Relaxed point defects in Mn3Co8Si5 (Pm-3m)

Each is one defect in a periodic cell, named by the atoms that it adds and removes. Nearby atoms may have rearranged, and its site needn't be the most stable one. Unless it was free, the lattice is the bulk crystal's, which may come from another functional.

Sb in place of one Si atom (Co32Mn12SbSi19, net moment 69 μB), relaxed in r2SCAN:
64
Lattice="5.5709 -5.5709 -5.5709 5.5709 5.5709 -5.5709 5.5709 5.5709 5.5709" pbc="T T T"
Mn 8.36 0.002 -8.355
Co 6.946 1.365 -6.932
Co 9.775 1.365 -6.932
Si 5.575 0.002 -5.569
Si 8.36 0.014 -5.581
Si 5.586 2.788 -5.558
Mn 8.36 2.788 -5.569
Si 11.134 2.788 -5.558
Co 6.894 -1.317 -4.25
Co 4.212 1.365 -4.199
Co 6.937 1.373 -4.207
Co 9.783 1.373 -4.207
Co 4.212 4.21 -4.199
Co 6.937 4.202 -4.207
Co 9.783 4.202 -4.207
Co 12.508 4.21 -4.199
Si 2.789 -2.783 -2.784
Mn 5.539 -2.783 -2.784
Mn 2.789 0.002 -2.784
Si 5.564 0.014 -2.784
Mn 8.36 0.038 -2.784
Si 2.789 2.788 -2.784
Mn 5.575 2.788 -2.784
Si 8.36 2.788 -2.784
Mn 11.146 2.788 -2.784
Mn 8.36 5.537 -2.784
Si 5.563 5.562 -2.784
Si 11.157 5.562 -2.784
Co 1.375 -1.36 -1.361
Co 4.204 -1.36 -1.361
Co 4.212 1.365 -1.37
Co 6.937 1.373 -1.361
Co 9.783 1.373 -1.361
Co 4.212 4.21 -1.369
Co 6.937 4.202 -1.361
Co 9.783 4.202 -1.361
Co 12.508 4.21 -1.37
Co 6.894 -1.317 -1.318
Co 6.894 6.893 -1.318
Co 9.826 6.892 -1.318
Si 0.004 0.002 0.002
Si 2.789 -0.009 -0.01
Si 5.575 0.002 0.001
Si 8.36 0.013 0.013
Mn 2.789 2.788 -0.034
Si 5.586 2.788 -0.01
Mn 8.36 2.788 0.001
Si 11.134 2.788 -0.01
Si 5.575 5.573 0.001
Si 8.36 5.562 0.013
Mn 8.36 8.358 0.037
Co 1.323 1.322 1.321
Co 4.255 1.321 1.321
Co 4.255 4.254 1.321
Co 6.946 1.365 1.364
Co 9.775 1.365 1.364
Co 6.946 4.21 1.364
Co 9.775 4.21 1.364
Co 6.937 6.936 1.372
Sb 2.789 2.788 2.787
Mn 5.61 2.788 2.787
Si 5.586 5.584 2.787
Co 6.937 6.936 4.201
Co 4.255 4.254 4.253
